Relaxed structures from a DFT study of gaseous TeMe(CF3); name: methyl(trifluoromethyl)tellurium

They can include metastable forms and fragments. An ion may have rearranged or come apart. Learned potentials proposed many of the starting structures.

The neutral form of TeMe(CF3) (2 C, 3 F, 3 H and 1 Te atoms, singlet), relaxed in ωB97X-D3(BJ):
9
pbc="F F F"
Te -0.565 0.205 -1.383
C 1.332 0.64 -0.533
H 1.785 -0.276 -0.163
H 1.947 1.058 -1.33
H 1.217 1.37 0.264
F -2.569 -1.011 0.319
C -1.296 -0.607 0.47
F -0.58 -1.668 0.883
F -1.27 0.288 1.473

The cation of TeMe(CF3) (2 C, 3 F, 3 H and 1 Te atoms, charge +1, doublet), relaxed in ωB97X-D3(BJ):
9
pbc="F F F"
Te -0.634 0.136 -1.34
C 1.274 0.671 -0.651
H 1.755 -0.231 -0.267
H 1.829 1.088 -1.49
H 1.146 1.406 0.145
F -2.518 -1.032 0.544
C -1.259 -0.656 0.62
F -0.482 -1.684 0.917
F -1.112 0.301 1.522

The anion of TeMe(CF3) (2 C, 3 F, 3 H and 1 Te atoms, charge -1, doublet), relaxed in ωB97X-D3(BJ):
9
pbc="F F F"
Te -0.438 0.346 -1.822
C 1.295 0.634 -0.584
H 1.634 -0.33 -0.207
H 2.082 1.097 -1.181
H 1.035 1.281 0.253
F -2.549 -1.046 0.447
C -1.25 -0.599 0.514
F -0.548 -1.682 1.013
F -1.261 0.298 1.568
